Relaxed structures from a DFT study of Hf at the coincidence interface of Cu(111) with Ru(0001)

They can include metastable forms and reference structures, such as a clean host or a free molecule. Learned potentials proposed many of the starting structures, and made any amorphous part.

A periodic cell (Cu90HfRu48), relaxed in r2SCAN with the first 25 atoms held:
139
Lattice="8.8487 2.1895 0 -6.3205 6.5684 0 0 0 23.3596" pbc="T T T"
Ru 1.865 1.82 19.224
Ru -0.64 2.51 19.224
Ru 6.286 2.876 19.211
Ru 3.736 3.631 19.201
Ru 1.248 4.398 19.211
Ru -1.245 5.075 19.206
Ru 5.706 5.415 19.201
Ru -3.764 5.81 19.211
Ru 3.176 6.228 19.201
Ru -6.305 6.564 19.224
Ru 0.625 6.946 19.206
Ru -1.931 7.631 19.206
Cu 0.414 1.442 21.442
Cu 3.009 1.428 21.478
Cu 5.542 1.465 21.459
Cu 1.751 3.516 21.503
Cu -0.872 3.696 21.478
Cu 6.797 3.752 21.503
Cu 0.398 5.747 21.459
Cu -4.779 5.815 21.503
Cu -2.171 5.871 21.459
Cu 1.633 7.959 21.478
Cu 4.341 3.645 21.597
Cu -3.459 3.742 21.597
Cu 2.886 5.696 21.597
Cu 1.685 0.739 0.169
Cu -2.118 2.928 0.212
Cu 0.395 2.899 0.169
Cu 2.967 2.902 0.213
Cu 5.526 2.896 0.226
Cu 8.019 2.892 0.169
Cu -3.393 5.147 0.226
Cu -0.876 5.105 0.184
Cu 1.645 5.056 0.227
Cu -2.09 7.305 0.185
Cu 0.423 7.257 0.185
Cu 2.93 7.269 0.213
Cu 4.21 5.096 0.272
Cu -0.846 2.169 2.244
Cu 1.678 2.188 2.244
Cu -5.888 6.561 2.244
Cu -0.842 6.558 2.248
Cu 4.224 2.185 2.261
Cu 6.762 2.165 2.254
Cu -2.116 4.375 2.262
Cu 0.398 4.359 2.255
Cu 2.941 4.362 2.276
Cu 5.487 4.365 2.275
Cu 1.686 6.547 2.262
Cu -3.367 6.583 2.254
Cu 4.212 6.57 2.276
Cu 0.428 1.454 4.304
Cu 2.954 1.466 4.308
Cu 5.49 1.451 4.308
Cu -3.371 3.645 4.318
Cu -0.846 3.635 4.31
Cu 1.681 3.644 4.315
Cu 4.225 3.647 4.317
Cu 6.753 3.633 4.314
Cu -4.623 5.842 4.314
Cu -2.102 5.837 4.309
Cu 0.424 5.829 4.31
Cu 2.956 5.826 4.319
Cu 1.704 8.018 4.308
Cu 1.7 0.737 6.366
Cu -2.115 2.909 6.356
Cu 0.425 2.914 6.367
Cu 2.965 2.937 6.354
Cu 5.491 2.914 6.372
Cu 8.027 2.912 6.367
Cu -3.358 5.105 6.374
Cu -0.836 5.097 6.358
Cu 1.694 5.107 6.376
Cu 4.224 5.105 6.391
Cu -2.099 7.303 6.355
Cu 0.446 7.297 6.357
Cu 2.978 7.283 6.357
Cu -0.86 2.203 8.411
Cu 1.727 2.214 8.409
Cu 4.208 2.205 8.407
Cu 6.76 2.207 8.421
Cu -2.092 4.354 8.416
Cu 0.449 4.376 8.427
Cu -5.873 6.533 8.411
Cu -3.365 6.557 8.419
Cu -0.823 6.571 8.369
Cu 1.727 6.581 8.417
Cu 2.966 4.404 8.461
Cu 5.469 4.369 8.459
Cu 4.249 6.551 8.461
Cu 5.412 1.456 10.409
Cu -2.021 5.788 10.414
Cu 0.469 5.932 10.425
Cu 3.023 1.341 10.489
Cu 6.621 3.633 10.544
Cu -0.75 3.765 10.508
Cu 1.74 3.782 10.547
Cu -4.519 5.735 10.546
Cu 1.572 8.047 10.504
Hf 0.437 1.461 10.635
Cu -3.288 3.586 10.569
Cu 4.131 3.631 10.568
Cu 2.997 5.93 10.575
Ru 3.38 2.191 12.819
Ru 0.821 2.924 12.831
Ru 7.783 3.22 12.825
Ru -1.714 3.612 12.821
Ru 5.287 3.994 12.832
Ru 2.736 4.699 12.832
Ru 0.194 5.418 12.84
Ru -2.34 6.197 12.841
Ru 4.616 6.554 12.832
Ru -4.814 6.911 12.832
Ru 2.122 7.247 12.821
Ru -0.394 8.002 12.838
Ru -1.275 5.078 14.916
Ru 0.635 6.909 14.917
Ru -1.903 7.647 14.913
Ru 1.893 1.809 14.951
Ru -0.643 2.527 14.951
Ru 6.309 2.897 14.968
Ru 3.784 3.633 14.958
Ru 1.266 4.362 14.973
Ru 5.679 5.444 14.959
Ru -3.795 5.808 14.972
Ru 3.164 6.18 14.963
Ru 2.53 8.73 14.952
Ru 3.365 2.166 17.103
Ru 0.834 2.902 17.106
Ru 7.788 3.257 17.106
Ru -1.687 3.627 17.103
Ru 5.255 3.985 17.118
Ru 2.731 4.732 17.118
Ru 0.198 5.462 17.076
Ru -2.31 6.184 17.079
Ru 4.64 6.545 17.12
Ru -4.845 6.914 17.107
Ru 2.099 7.28 17.103
Ru -0.431 7.995 17.078

A periodic cell (Cu90HfRu48), relaxed in r2SCAN with the first 25 atoms held:
139
Lattice="8.8487 2.1895 0 -6.3205 6.5684 0 0 0 23.3596" pbc="T T T"
Ru 1.865 1.82 19.224
Ru -0.64 2.51 19.224
Ru 6.286 2.876 19.211
Ru 3.736 3.631 19.201
Ru 1.248 4.398 19.211
Ru -1.245 5.075 19.206
Ru 5.706 5.415 19.201
Ru -3.764 5.81 19.211
Ru 3.176 6.228 19.201
Ru -6.305 6.564 19.224
Ru 0.625 6.946 19.206
Ru -1.931 7.631 19.206
Cu 0.414 1.442 21.442
Cu 3.009 1.428 21.478
Cu 5.542 1.465 21.459
Cu 1.751 3.516 21.503
Cu -0.872 3.696 21.478
Cu 6.797 3.752 21.503
Cu 0.398 5.747 21.459
Cu -4.779 5.815 21.503
Cu -2.171 5.871 21.459
Cu 1.633 7.959 21.478
Cu 4.341 3.645 21.597
Cu -3.459 3.742 21.597
Cu 2.886 5.696 21.597
Cu 1.684 0.74 0.167
Cu -2.119 2.927 0.218
Cu 0.393 2.899 0.17
Cu 2.964 2.9 0.209
Cu 5.529 2.899 0.221
Cu 8.018 2.893 0.169
Cu -3.395 5.146 0.226
Cu -0.878 5.105 0.186
Cu 1.642 5.056 0.229
Cu -2.091 7.305 0.186
Cu 0.422 7.257 0.184
Cu 2.93 7.268 0.214
Cu 4.205 5.098 0.267
Cu -0.85 2.173 2.247
Cu 1.676 2.187 2.244
Cu -5.889 6.563 2.24
Cu 4.23 2.191 2.25
Cu 6.76 2.168 2.252
Cu -2.119 4.376 2.268
Cu 0.394 4.36 2.261
Cu 2.937 4.355 2.272
Cu 5.473 4.37 2.273
Cu 1.682 6.547 2.26
Cu -3.367 6.583 2.253
Cu -0.844 6.559 2.251
Cu 4.212 6.567 2.28
Cu 0.422 1.456 4.302
Cu 2.969 1.474 4.285
Cu 5.492 1.456 4.309
Cu -3.375 3.647 4.336
Cu -0.854 3.636 4.327
Cu 1.67 3.637 4.323
Cu 4.212 3.644 4.329
Cu 6.731 3.648 4.296
Cu -4.625 5.842 4.306
Cu -2.106 5.838 4.317
Cu 0.42 5.828 4.316
Cu 2.948 5.811 4.302
Cu 1.699 8.02 4.298
Cu 1.731 0.755 6.332
Cu 7.986 2.933 6.337
Cu 2.969 7.26 6.327
Cu -2.119 2.912 6.389
Cu 0.411 2.9 6.401
Cu 2.943 2.933 6.376
Cu 5.472 2.919 6.375
Cu -3.371 5.113 6.391
Cu -0.841 5.101 6.37
Cu 1.68 5.091 6.373
Cu 4.215 5.097 6.393
Cu -2.084 7.31 6.354
Cu 0.45 7.308 6.366
Cu 4.152 2.217 8.423
Cu -2.089 4.366 8.435
Cu 0.413 4.382 8.448
Cu 1.698 6.511 8.419
Cu -3.262 6.579 8.436
Cu -0.803 6.572 8.389
Cu -0.898 2.229 8.493
Cu 6.663 2.175 8.451
Cu 1.688 2.293 8.482
Cu 5.47 4.339 8.471
Cu 2.965 4.421 8.474
Cu 4.307 6.504 8.482
Hf -5.865 6.561 8.521
Cu -1.991 5.748 10.44
Cu 2.842 1.368 10.507
Cu 5.293 1.468 10.451
Cu -0.705 3.683 10.543
Cu 0.474 5.978 10.451
Cu -3.294 3.598 10.583
Cu 1.723 3.735 10.569
Cu 4.132 3.653 10.571
Cu 6.678 3.681 10.557
Cu -4.496 5.754 10.63
Cu 2.965 5.963 10.573
Cu 1.521 8.15 10.62
Cu 0.395 1.504 10.658
Ru 1.468 0.371 12.826
Ru 3.4 2.188 12.821
Ru 0.83 2.89 12.84
Ru 7.815 3.243 12.827
Ru -1.716 3.625 12.832
Ru 5.291 3.999 12.828
Ru 2.741 4.695 12.827
Ru 0.187 5.405 12.838
Ru -2.344 6.212 12.841
Ru 2.118 7.235 12.848
Ru -0.378 7.997 12.842
Ru 4.611 6.544 12.854
Ru 1.898 1.809 14.944
Ru -0.639 2.53 14.948
Ru 6.316 2.896 14.943
Ru 1.265 4.355 14.947
Ru -1.278 5.084 14.923
Ru -3.799 5.814 14.945
Ru 0.635 6.903 14.927
Ru -1.898 7.648 14.924
Ru 3.79 3.632 14.963
Ru 5.676 5.446 14.96
Ru 3.164 6.173 14.978
Ru 2.528 8.73 14.951
Ru 3.365 2.166 17.102
Ru 0.835 2.902 17.101
Ru 7.787 3.257 17.1
Ru -1.687 3.627 17.101
Ru 5.259 3.983 17.12
Ru 2.728 4.729 17.119
Ru 0.2 5.457 17.079
Ru -2.314 6.185 17.081
Ru 4.641 6.548 17.121
Ru -4.843 6.914 17.103
Ru 2.1 7.279 17.103
Ru -0.429 7.999 17.08

A periodic cell (Cu90HfRu48), relaxed in r2SCAN with the first 25 atoms held:
139
Lattice="8.8487 2.1895 0 -6.3205 6.5684 0 0 0 23.3596" pbc="T T T"
Ru 1.865 1.82 19.224
Ru -0.64 2.51 19.224
Ru 6.286 2.876 19.211
Ru 3.736 3.631 19.201
Ru 1.248 4.398 19.211
Ru -1.245 5.075 19.206
Ru 5.706 5.415 19.201
Ru -3.764 5.81 19.211
Ru 3.176 6.228 19.201
Ru -6.305 6.564 19.224
Ru 0.625 6.946 19.206
Ru -1.931 7.631 19.206
Cu 0.414 1.442 21.442
Cu 3.009 1.428 21.478
Cu 5.542 1.465 21.459
Cu 1.751 3.516 21.503
Cu -0.872 3.696 21.478
Cu 6.797 3.752 21.503
Cu 0.398 5.747 21.459
Cu -4.779 5.815 21.503
Cu -2.171 5.871 21.459
Cu 1.633 7.959 21.478
Cu 4.341 3.645 21.597
Cu -3.459 3.742 21.597
Cu 2.886 5.696 21.597
Cu 1.688 0.74 0.163
Cu -2.121 2.923 0.216
Cu 0.391 2.899 0.163
Cu 2.966 2.904 0.217
Cu 5.527 2.895 0.227
Cu 8.02 2.885 0.163
Cu -3.394 5.145 0.226
Cu -0.877 5.102 0.182
Cu 1.645 5.053 0.227
Cu -2.09 7.305 0.182
Cu 0.425 7.254 0.182
Cu 2.934 7.266 0.217
Cu 4.209 5.094 0.276
Cu -0.848 2.153 2.235
Cu 1.668 2.192 2.235
Cu -5.876 6.562 2.235
Cu -0.841 6.555 2.237
Cu 4.222 2.186 2.259
Cu 6.765 2.159 2.251
Cu -2.12 4.367 2.259
Cu 0.396 4.355 2.253
Cu 2.941 4.364 2.29
Cu 5.482 4.359 2.289
Cu 1.692 6.542 2.26
Cu -3.366 6.582 2.252
Cu 4.217 6.563 2.289
Cu 0.427 1.447 4.313
Cu 5.486 1.448 4.289
Cu 2.929 1.479 4.281
Cu -3.364 3.63 4.342
Cu -0.852 3.598 4.283
Cu 1.671 3.648 4.328
Cu 4.212 3.639 4.342
Cu 6.747 3.614 4.327
Cu -4.61 5.837 4.327
Cu -2.103 5.825 4.29
Cu 0.428 5.823 4.291
Cu 2.96 5.831 4.343
Cu 1.732 8.023 4.281
Cu -0.832 5.04 6.294
Cu -2.146 7.314 6.291
Cu 0.483 7.317 6.292
Cu 1.689 0.734 6.382
Cu -2.105 2.865 6.39
Cu 0.42 2.895 6.384
Cu 2.926 2.937 6.389
Cu 5.473 2.884 6.394
Cu 8.034 2.907 6.383
Cu -3.332 5.095 6.393
Cu 1.681 5.123 6.395
Cu 4.223 5.096 6.407
Cu 3.002 7.301 6.39
Cu 4.121 2.235 8.445
Cu 6.762 2.274 8.443
Cu -2.089 4.252 8.449
Cu 0.51 4.317 8.446
Cu -3.441 6.516 8.439
Hf -0.829 6.56 8.422
Cu -0.805 2.183 8.485
Cu 1.687 2.155 8.483
Cu 5.451 4.336 8.479
Cu 2.952 4.418 8.479
Cu 4.274 6.539 8.478
Cu -5.901 6.578 8.484
Cu 1.798 6.62 8.451
Cu 2.915 1.294 10.527
Cu 5.348 1.547 10.51
Cu -0.675 3.674 10.536
Cu -2.091 5.663 10.513
Cu 0.581 5.915 10.52
Cu 1.593 8.139 10.533
Cu 0.433 1.447 10.595
Cu -3.328 3.577 10.578
Cu 1.764 3.636 10.557
Cu 4.148 3.646 10.575
Cu 6.717 3.705 10.557
Cu -4.653 5.764 10.555
Cu 3.002 5.888 10.58
Ru 1.473 0.366 12.814
Ru 3.397 2.191 12.828
Ru 0.817 2.882 12.814
Ru 7.817 3.243 12.814
Ru -1.723 3.633 12.829
Ru 5.293 3.998 12.828
Ru 2.732 4.691 12.829
Ru 4.609 6.56 12.83
Ru 2.111 7.234 12.829
Ru 0.174 5.404 12.87
Ru -2.344 6.226 12.873
Ru -0.371 7.994 12.87
Ru 1.894 1.808 14.944
Ru -0.643 2.53 14.944
Ru 6.319 2.9 14.937
Ru 1.262 4.351 14.94
Ru -1.283 5.08 14.942
Ru -3.803 5.816 14.94
Ru 0.639 6.901 14.943
Ru -1.898 7.655 14.941
Ru 2.527 8.73 14.946
Ru 3.788 3.634 14.963
Ru 5.676 5.448 14.962
Ru 3.161 6.176 14.964
Ru 3.363 2.168 17.102
Ru 0.834 2.902 17.1
Ru 7.788 3.258 17.1
Ru -1.689 3.625 17.102
Ru 5.258 3.984 17.118
Ru 2.729 4.731 17.117
Ru 0.201 5.457 17.082
Ru -2.317 6.185 17.084
Ru 4.639 6.548 17.119
Ru -4.845 6.914 17.102
Ru 2.102 7.28 17.102
Ru -0.428 8.001 17.084

A slab (Cu90HfRu48), relaxed in r2SCAN with the first 25 atoms held:
139
Lattice="8.8487 2.1895 0 -6.3205 6.5684 0 0 0 34.05" pbc="T T F"
Ru 1.866 1.82 12.896
Ru -0.639 2.51 12.896
Ru 6.286 2.876 12.884
Ru 3.737 3.631 12.874
Ru 1.248 4.398 12.884
Ru -1.245 5.075 12.879
Ru 5.706 5.415 12.874
Ru -3.764 5.81 12.884
Ru 3.176 6.228 12.874
Ru -6.305 6.564 12.896
Ru 0.625 6.947 12.879
Ru -1.93 7.631 12.879
Cu 0.414 1.442 15.114
Cu 5.542 1.466 15.132
Cu 0.399 5.747 15.132
Cu -2.17 5.871 15.132
Cu 3.009 1.429 15.15
Cu 1.751 3.516 15.176
Cu -0.872 3.696 15.15
Cu 6.798 3.752 15.176
Cu -4.779 5.815 15.176
Cu 1.633 7.959 15.15
Cu 4.342 3.646 15.269
Cu -3.458 3.742 15.269
Cu 2.887 5.697 15.269
Ru 3.357 2.174 6.51
Ru 0.828 2.9 6.511
Ru 7.785 3.263 6.51
Ru -1.699 3.628 6.511
Ru 5.254 3.995 6.513
Ru 2.727 4.726 6.512
Ru 0.199 5.455 6.507
Ru -2.33 6.186 6.507
Ru 4.624 6.55 6.513
Ru -4.856 6.917 6.511
Ru 2.098 7.281 6.51
Ru -0.433 8.01 6.507
Ru 1.885 1.807 8.614
Ru -0.643 2.535 8.614
Ru 6.309 2.902 8.608
Ru 3.78 3.633 8.607
Ru 1.255 4.361 8.607
Ru -1.275 5.088 8.601
Ru 5.677 5.453 8.606
Ru -3.803 5.819 8.608
Ru 3.152 6.186 8.606
Ru 0.624 6.917 8.601
Ru -1.908 7.646 8.601
Ru 2.519 8.741 8.614
Ru 3.361 2.171 10.775
Ru 0.832 2.907 10.78
Ru 7.785 3.263 10.782
Ru -1.691 3.63 10.775
Ru 5.255 3.99 10.789
Ru 2.728 4.734 10.788
Ru 0.201 5.462 10.754
Ru -2.318 6.185 10.754
Ru 4.636 6.55 10.788
Ru -4.848 6.915 10.781
Ru 2.1 7.283 10.775
Ru -0.432 8.005 10.755
Cu 1.677 0.729 17.209
Cu 0.391 2.886 17.213
Cu 8.013 2.881 17.215
Cu -0.88 5.093 17.229
Cu 0.417 7.247 17.229
Cu -2.095 7.294 17.231
Cu -2.124 2.914 17.258
Cu 2.96 2.891 17.257
Cu 5.518 2.886 17.271
Cu 1.642 5.044 17.27
Cu -3.395 5.135 17.267
Cu 4.204 5.083 17.317
Cu 2.926 7.254 17.254
Cu 6.745 2.147 19.314
Cu -0.86 2.15 19.301
Cu 1.665 2.167 19.3
Cu 4.211 2.165 19.319
Cu 0.387 4.34 19.309
Cu 2.929 4.345 19.333
Cu 5.471 4.343 19.336
Cu -2.128 4.355 19.316
Cu -5.905 6.534 19.293
Cu -0.856 6.539 19.305
Cu 1.671 6.527 19.314
Cu 4.207 6.55 19.326
Cu -3.387 6.564 19.304
Cu 0.401 1.409 21.355
Cu 2.927 1.433 21.377
Cu 5.461 1.421 21.383
Cu -3.383 3.612 21.39
Cu -0.865 3.607 21.376
Cu 1.66 3.611 21.379
Cu 4.195 3.612 21.395
Cu 6.726 3.606 21.386
Cu -4.651 5.806 21.378
Cu -2.136 5.812 21.361
Cu 0.4 5.797 21.376
Cu 2.943 5.805 21.373
Cu 1.67 7.982 21.378
Cu 1.664 0.686 23.436
Cu 0.396 2.855 23.432
Cu 7.983 2.863 23.439
Cu -3.397 5.072 23.44
Cu -0.884 5.078 23.431
Cu 1.681 5.077 23.435
Cu 4.207 5.073 23.448
Cu -2.14 7.268 23.439
Cu 2.933 7.262 23.44
Cu -2.118 2.88 23.459
Cu 2.917 2.887 23.459
Cu 5.456 2.877 23.452
Cu 0.398 7.246 23.454
Cu -0.893 2.071 25.524
Cu 1.726 2.094 25.524
Cu 6.7 2.131 25.514
Cu 4.187 2.166 25.514
Cu -2.208 4.301 25.523
Cu 3 4.347 25.527
Cu 5.473 4.322 25.518
Cu -5.904 6.545 25.505
Cu -3.385 6.496 25.504
Cu 4.161 6.529 25.508
Cu -0.917 6.581 25.52
Cu 1.671 6.604 25.523
Hf 0.395 4.332 25.716
Cu -4.659 5.791 27.546
Cu 0.4 1.44 27.558
Cu 2.947 1.39 27.565
Cu 5.453 1.426 27.576
Cu -3.425 3.593 27.566
Cu 4.203 3.592 27.58
Cu 6.703 3.593 27.579
Cu -2.107 5.772 27.555
Cu 2.897 5.778 27.558
Cu 1.67 8.01 27.564
Cu -0.91 3.579 27.828
Cu 1.7 3.573 27.827
Cu 0.399 5.839 27.826

A slab (Cu91HfRu48), relaxed in r2SCAN with the first 25 atoms held:
140
Lattice="8.8487 2.1895 0 -6.3205 6.5684 0 0 0 34.05" pbc="T T F"
Ru 1.866 1.82 12.896
Ru -0.639 2.51 12.896
Ru 6.286 2.876 12.884
Ru 3.737 3.631 12.874
Ru 1.248 4.398 12.884
Ru -1.245 5.075 12.879
Ru 5.706 5.415 12.874
Ru -3.764 5.81 12.884
Ru 3.176 6.228 12.874
Ru -6.305 6.564 12.896
Ru 0.625 6.947 12.879
Ru -1.93 7.631 12.879
Cu 0.414 1.442 15.114
Cu 5.542 1.466 15.132
Cu 0.399 5.747 15.132
Cu -2.17 5.871 15.132
Cu 3.009 1.429 15.15
Cu 1.751 3.516 15.176
Cu -0.872 3.696 15.15
Cu 6.798 3.752 15.176
Cu -4.779 5.815 15.176
Cu 1.633 7.959 15.15
Cu 4.342 3.646 15.269
Cu -3.458 3.742 15.269
Cu 2.887 5.697 15.269
Hf 1.885 1.805 4.545
Ru 3.438 2.193 6.436
Ru 0.774 2.961 6.433
Ru -4.878 6.84 6.436
Ru 7.785 3.264 6.5
Ru -1.7 3.64 6.508
Ru 5.268 3.994 6.514
Ru 2.729 4.729 6.499
Ru 0.188 5.461 6.505
Ru -2.327 6.184 6.494
Ru 4.619 6.542 6.511
Ru 2.103 7.268 6.508
Ru -0.421 8.019 6.506
Ru 1.885 1.809 8.628
Ru -0.644 2.527 8.628
Ru 6.307 2.902 8.603
Ru 3.774 3.641 8.62
Ru 1.265 4.364 8.62
Ru -1.272 5.087 8.594
Ru 5.678 5.454 8.604
Ru -3.792 5.822 8.621
Ru 3.154 6.189 8.599
Ru 0.625 6.918 8.597
Ru -1.911 7.638 8.612
Ru 2.515 8.748 8.627
Ru 3.363 2.172 10.768
Ru 0.832 2.909 10.774
Ru 7.787 3.263 10.787
Ru -1.692 3.631 10.773
Ru 5.257 3.99 10.786
Ru 2.727 4.733 10.794
Ru 0.2 5.464 10.751
Ru -2.319 6.187 10.761
Ru 4.636 6.548 10.785
Ru -4.847 6.913 10.775
Ru 2.099 7.281 10.773
Ru -0.43 8.006 10.751
Cu 1.681 0.729 17.212
Cu 0.393 2.89 17.213
Cu 8.016 2.883 17.213
Cu -0.877 5.096 17.229
Cu 0.42 7.249 17.23
Cu -2.094 7.296 17.229
Cu -2.122 2.916 17.258
Cu 2.962 2.894 17.257
Cu 5.521 2.887 17.269
Cu 1.644 5.048 17.27
Cu -3.395 5.136 17.271
Cu 4.206 5.087 17.315
Cu 2.929 7.261 17.258
Cu -0.855 2.154 19.299
Cu 1.67 2.171 19.298
Cu 4.213 2.168 19.315
Cu 6.75 2.15 19.309
Cu 0.392 4.344 19.309
Cu 2.933 4.35 19.332
Cu 5.475 4.348 19.332
Cu -2.125 4.358 19.316
Cu -5.899 6.544 19.299
Cu -0.852 6.542 19.303
Cu 1.676 6.532 19.315
Cu -3.378 6.564 19.31
Cu 4.205 6.55 19.333
Cu 0.409 1.427 21.369
Cu 2.935 1.434 21.375
Cu 5.468 1.427 21.374
Cu -3.383 3.617 21.386
Cu -0.861 3.613 21.375
Cu 1.666 3.616 21.378
Cu 4.2 3.617 21.386
Cu 6.732 3.612 21.378
Cu -4.645 5.812 21.379
Cu -2.121 5.81 21.375
Cu 0.406 5.804 21.374
Cu 2.937 5.807 21.386
Cu 1.679 7.994 21.374
Cu 1.67 0.699 23.44
Cu -2.123 2.884 23.444
Cu 0.404 2.885 23.44
Cu 2.932 2.887 23.443
Cu 5.463 2.885 23.442
Cu 7.992 2.885 23.44
Cu -3.386 5.077 23.443
Cu -0.86 5.074 23.439
Cu 1.668 5.075 23.442
Cu 4.197 5.076 23.447
Cu -2.123 7.266 23.439
Cu 0.406 7.264 23.438
Cu 2.935 7.266 23.443
Cu -0.862 2.148 25.499
Cu 1.666 2.149 25.499
Cu 4.195 2.149 25.498
Cu 6.724 2.148 25.497
Cu -2.125 4.338 25.499
Cu 0.402 4.337 25.498
Cu 2.93 4.338 25.501
Cu 5.459 4.337 25.501
Cu -5.917 6.528 25.499
Cu -3.389 6.528 25.498
Cu -0.862 6.527 25.495
Cu 1.667 6.528 25.498
Cu 4.195 6.528 25.501
Cu 0.402 1.416 27.541
Cu 2.931 1.416 27.54
Cu 5.459 1.415 27.538
Cu -3.389 3.605 27.542
Cu -0.862 3.605 27.541
Cu 1.666 3.605 27.541
Cu 4.195 3.605 27.541
Cu 6.723 3.605 27.541
Cu -4.653 5.795 27.541
Cu -2.125 5.795 27.539
Cu 0.402 5.795 27.539
Cu 2.931 5.795 27.541
Cu 1.667 7.984 27.54

A slab (Cu90HfRu48), relaxed in r2SCAN with the first 25 atoms held:
139
Lattice="8.8487 2.1895 0 -6.3205 6.5684 0 0 0 34.05" pbc="T T F"
Ru 1.866 1.82 12.896
Ru -0.639 2.51 12.896
Ru 6.286 2.876 12.884
Ru 3.737 3.631 12.874
Ru 1.248 4.398 12.884
Ru -1.245 5.075 12.879
Ru 5.706 5.415 12.874
Ru -3.764 5.81 12.884
Ru 3.176 6.228 12.874
Ru -6.305 6.564 12.896
Ru 0.625 6.947 12.879
Ru -1.93 7.631 12.879
Cu 0.414 1.442 15.114
Cu 5.542 1.466 15.132
Cu 0.399 5.747 15.132
Cu -2.17 5.871 15.132
Cu 3.009 1.429 15.15
Cu 1.751 3.516 15.176
Cu -0.872 3.696 15.15
Cu 6.798 3.752 15.176
Cu -4.779 5.815 15.176
Cu 1.633 7.959 15.15
Cu 4.342 3.646 15.269
Cu -3.458 3.742 15.269
Cu 2.887 5.697 15.269
Ru 3.357 2.174 6.508
Ru 0.827 2.9 6.508
Ru 7.785 3.263 6.508
Ru -1.699 3.627 6.508
Ru 5.254 3.995 6.511
Ru 2.727 4.726 6.51
Ru 0.198 5.454 6.504
Ru -2.33 6.185 6.504
Ru 4.624 6.549 6.511
Ru -4.856 6.917 6.508
Ru 2.098 7.28 6.507
Ru -0.433 8.009 6.505
Ru 1.885 1.808 8.612
Ru -0.643 2.535 8.613
Ru 6.309 2.902 8.607
Ru 3.78 3.633 8.605
Ru 1.255 4.361 8.606
Ru -1.275 5.088 8.599
Ru 5.677 5.453 8.605
Ru -3.803 5.819 8.606
Ru 3.152 6.186 8.604
Ru 0.624 6.916 8.599
Ru -1.909 7.646 8.599
Ru 2.519 8.74 8.612
Ru 3.361 2.171 10.775
Ru 0.833 2.907 10.78
Ru 7.785 3.262 10.781
Ru -1.691 3.63 10.775
Ru 5.255 3.99 10.788
Ru 2.728 4.734 10.787
Ru 0.201 5.462 10.753
Ru -2.318 6.185 10.753
Ru 4.636 6.55 10.787
Ru -4.848 6.915 10.78
Ru 2.1 7.283 10.775
Ru -0.433 8.005 10.754
Cu 1.684 0.728 17.212
Cu 0.393 2.888 17.213
Cu 8.016 2.882 17.213
Cu -0.877 5.095 17.23
Cu 0.42 7.247 17.228
Cu -2.093 7.295 17.23
Cu -2.122 2.917 17.257
Cu 2.963 2.893 17.257
Cu 5.521 2.887 17.27
Cu 1.645 5.046 17.269
Cu -3.394 5.135 17.272
Cu 4.207 5.086 17.314
Cu 2.93 7.259 17.258
Cu 6.751 2.146 19.307
Cu -0.855 2.155 19.296
Cu 1.673 2.169 19.298
Cu 4.215 2.167 19.315
Cu 0.394 4.343 19.309
Cu 2.934 4.349 19.332
Cu 5.477 4.348 19.332
Cu -2.122 4.358 19.319
Cu -5.894 6.544 19.296
Cu -0.852 6.54 19.307
Cu 1.676 6.53 19.314
Cu 4.207 6.548 19.332
Cu -3.374 6.562 19.314
Cu 0.411 1.426 21.362
Cu 2.939 1.431 21.378
Cu 5.469 1.423 21.375
Cu -3.38 3.614 21.389
Cu -0.857 3.61 21.376
Cu 1.671 3.613 21.378
Cu 4.204 3.615 21.386
Cu 6.734 3.607 21.371
Cu -4.64 5.808 21.38
Cu -2.117 5.806 21.387
Cu 0.41 5.801 21.376
Cu 2.94 5.803 21.386
Cu 1.685 7.991 21.367
Cu 1.673 0.694 23.435
Cu -2.118 2.878 23.439
Cu 0.408 2.881 23.438
Cu 2.937 2.883 23.446
Cu 5.467 2.878 23.44
Cu 7.996 2.88 23.427
Cu -0.854 5.07 23.448
Cu 1.673 5.071 23.445
Cu 4.202 5.071 23.45
Cu -2.119 7.261 23.448
Cu 0.412 7.261 23.434
Cu 2.941 7.262 23.442
Cu -3.382 5.071 23.452
Cu -0.857 2.138 25.489
Cu 1.665 2.147 25.492
Cu 4.203 2.144 25.506
Cu 6.736 2.146 25.488
Cu -2.121 4.342 25.527
Cu 0.407 4.332 25.505
Cu 2.936 4.334 25.512
Cu 5.468 4.326 25.494
Cu -5.915 6.529 25.489
Cu -3.376 6.52 25.528
Cu -0.862 6.517 25.526
Cu 1.679 6.529 25.491
Cu 4.201 6.525 25.508
Cu 0.417 1.384 27.545
Cu 6.748 3.62 27.546
Cu 1.646 7.985 27.546
Cu 2.887 1.468 27.557
Cu 5.485 1.484 27.555
Cu -0.802 3.547 27.554
Cu 1.664 3.625 27.56
Cu 4.185 3.582 27.561
Cu 5.441 5.719 27.557
Cu -4.721 5.77 27.557
Cu 0.481 5.806 27.556
Cu 2.96 5.786 27.562
Hf -2.12 5.79 27.876
